Relaxed crystal structures

SrZrN2 (P4/nmm), relaxed in r2SCAN:
{"group": "P4/nmm", "origin": 2, "cell": {"a": 4.057, "c": 8.274}, "sites": [["Sr", "2c", 0.25, 0.25, 0.1421], ["Zr", "2c", 0.25, 0.25, 0.5948], ["N", "2b", 0.75, 0.25, 0.5], ["N", "2c", 0.25, 0.25, 0.8374]]}
